Relaxed structures from a DFT study of the aqueous equilibrium [Ni(H2O)6]²⁺ + S2O3²⁻ ⇌ [Ni(S2O3)(H2O)5] + H2O; ligand, in any protonation state: thiosulfate

They can include metastable forms and fragments. Learned potentials proposed many of the starting structures.

A dissolved species (10 H, 1 Ni, 8 O and 2 S atoms, triplet), relaxed in B3LYP-D4 in a continuum of water:
21
pbc="F F F"
Ni 0.114 0.555 0.175
S 1.236 -0.337 -1.768
S 0.551 -2.284 -1.787
O -0.932 -2.245 -1.864
O 0.972 -2.927 -0.515
O 1.138 -2.951 -2.952
O -0.794 1.514 1.845
O -0.355 2.32 -0.9
O 1.918 1.479 0.797
O -1.77 -0.26 -0.274
O 0.527 -1.103 1.392
H -1.606 -1.018 -0.897
H 0.704 -1.882 0.8
H -1.703 1.204 1.994
H -0.333 1.353 2.684
H -0.668 2.143 -1.803
H -1.063 2.836 -0.48
H 1.939 1.679 1.748
H 2.688 0.908 0.643
H -2.32 0.369 -0.767
H -0.242 -1.352 1.93

A dissolved species (8 H, 1 Ni, 7 O and 2 S atoms, triplet), relaxed in B3LYP-D4 in a continuum of water:
18
pbc="F F F"
Ni 0.165 -0.001 -0.08
S -0.617 1.671 1.521
S -2.356 0.995 0.655
O -1.839 0.404 -0.636
O -3.307 2.075 0.412
O -2.919 -0.084 1.49
O 0.85 1.462 -1.427
O -0.568 -1.639 1.047
O 0.464 -1.383 -1.641
O 2.088 -0.367 0.657
H 1.816 1.471 -1.529
H 0.621 2.347 -1.097
H -0.025 -1.821 1.831
H -1.448 -1.377 1.395
H 1.175 -1.153 -2.26
H 0.662 -2.285 -1.343
H 2.547 0.405 1.025
H 2.69 -0.721 -0.02

A dissolved species (10 H, 1 Ni, 8 O and 2 S atoms, triplet), relaxed in B3LYP-D4 in a continuum of water:
21
pbc="F F F"
Ni -0.308 0.202 0.348
S 1.146 -1.732 0.316
S 2.063 -1.526 -1.523
O 1.002 -1.56 -2.564
O 2.75 -0.209 -1.546
O 3.01 -2.633 -1.678
O -1.957 -0.941 1.028
O -1.619 1.87 0.568
O -0.988 -0.038 -1.623
O 0.274 0.676 2.329
O 1.121 1.555 -0.37
H -1.414 2.586 -0.055
H -0.457 1.002 2.879
H -2.12 -0.851 1.981
H -1.843 -0.495 -1.651
H 1.822 1.018 -0.829
H 1.571 1.994 0.369
H 0.688 -0.036 2.844
H -2.548 1.645 0.395
H -1.846 -1.894 0.879
H -0.347 -0.633 -2.095

A dissolved species (10 H, 1 Ni, 8 O and 2 S atoms, triplet), relaxed in B3LYP-D4 in a continuum of water:
21
pbc="F F F"
Ni -0.153 0.181 0.428
S 1.521 -1.279 -0.536
S 1.039 -1.201 -2.543
O -0.364 -1.666 -2.692
O 1.151 0.215 -2.979
O 1.977 -2.065 -3.264
O -1.756 -0.625 -0.654
O 0.025 1.675 -1.033
O 1.308 1.194 1.58
O -0.526 -1.206 1.986
O -1.578 1.439 1.403
H -1.373 -1.083 -1.448
H -2.21 -1.317 -0.146
H 0.474 1.274 -1.824
H 0.606 2.393 -0.735
H 2.209 1.042 1.249
H 1.332 0.923 2.513
H -0.068 -2.054 1.87
H -0.26 -0.889 2.865
H -1.162 2.097 1.983
H -2.192 0.952 1.976

A dissolved species with 12 outer waters (34 H, 1 Ni, 20 O and 2 S atoms, triplet), relaxed in B3LYP-D4 in a continuum of water:
57
pbc="F F F"
Ni -0.072 0.493 -0.072
S 1.366 -1.51 -0.09
S 2.398 -1.326 -1.857
O 1.401 -1.33 -2.96
O 3.13 -0.038 -1.856
O 3.312 -2.472 -1.957
O -1.735 -0.685 0.483
O -1.343 2.236 -0.042
O -0.562 0.356 -2.12
O 0.368 0.771 1.992
O 1.469 1.791 -0.615
H -1.172 2.716 -0.888
H -0.2 0.187 2.553
H -1.739 -0.902 1.445
H -1.481 0.013 -2.303
H 2.156 1.275 -1.092
H 1.937 2.204 0.155
H 1.299 0.561 2.214
H -2.287 1.956 -0.096
H -1.836 -1.529 -0.028
H 0.063 -0.257 -2.573
O -3.062 -0.553 -2.545
H -3.528 -0.011 -1.876
H -2.911 -1.416 -2.096
O -0.943 3.18 2.529
H -0.291 2.453 2.596
H -1.184 3.108 1.579
O -2.977 1.634 3.587
H -3.166 1.913 4.496
H -2.289 2.266 3.258
O -1.597 -0.65 3.18
H -2.168 0.116 3.457
H -1.586 -1.282 3.914
O -2.184 -2.791 -1.152
H -1.459 -3.161 -1.729
H -2.731 -3.543 -0.882
O -0.256 -3.617 -2.843
H 0.422 -4.228 -2.474
H 0.251 -2.787 -2.975
O 2.851 2.813 1.498
H 2.242 3.216 2.136
H 3.056 1.93 1.868
O 2.003 -4.976 -1.875
H 1.945 -5.249 -0.947
H 2.526 -4.144 -1.858
O -3.762 0.959 -0.231
H -3.202 0.259 0.183
H -4.537 1.064 0.34
O 3.099 0.061 2.099
H 2.777 -0.578 1.419
H 3.404 -0.478 2.846
O 5.144 0.54 0.044
H 4.502 0.318 -0.662
H 4.614 0.45 0.857
O -0.849 3.056 -2.627
H -0.005 3.518 -2.746
H -0.622 2.099 -2.662

A dissolved species with 12 outer waters (32 H, 1 Ni, 19 O and 2 S atoms, triplet), relaxed in B3LYP-D4 in a continuum of water:
54
pbc="F F F"
Ni 0.058 -0.062 0.219
S -1.235 1.209 1.923
S -2.693 0.844 0.509
O -1.93 0.096 -0.543
O -3.239 2.102 -0.012
O -3.754 0.004 1.086
O 0.651 1.642 -0.868
O -0.271 -1.929 1.087
O 0.718 -1.164 -1.446
O 1.896 -0.02 1.259
H 1.621 1.629 -1.072
H 0.522 2.467 -0.334
H 0.207 -1.99 1.943
H -1.207 -2.139 1.305
H 0.421 -0.777 -2.313
H 0.349 -2.089 -1.447
H 2.195 0.921 1.382
H 2.577 -0.432 0.678
O 3.355 -1.009 -0.84
H 2.467 -1.225 -1.219
H 3.927 -1.775 -0.992
O -2.851 -2.45 1.984
H -3.272 -1.614 1.678
H -2.465 -2.22 2.859
O 0.125 3.874 0.603
H -0.392 3.341 1.24
H -0.551 4.153 -0.065
O -1.505 -1.266 4.157
H -0.562 -1.504 4.048
H -1.581 -0.453 3.618
O -0.166 -0.237 -3.837
H -1.001 -0.687 -4.033
H -0.407 0.712 -3.718
O -0.272 -3.668 -1.643
H -1.092 -3.826 -1.111
H 0.37 -4.312 -1.308
O 1.234 -1.634 3.402
H 1.66 -0.991 2.788
H 1.911 -2.297 3.606
O -1.867 4.178 -1.287
H -1.468 3.702 -2.045
H -2.396 3.481 -0.84
O 3.35 1.679 -1.246
H 3.735 2.019 -2.067
H 3.557 0.715 -1.214
O 2.788 2.564 1.359
H 2.014 3.14 1.232
H 3.144 2.443 0.453
O -2.613 -4.078 -0.266
H -2.691 -3.593 0.585
H -2.774 -5.007 -0.044
O -0.574 2.428 -3.163
H 0.059 2.948 -3.681
H -0.082 2.157 -2.346
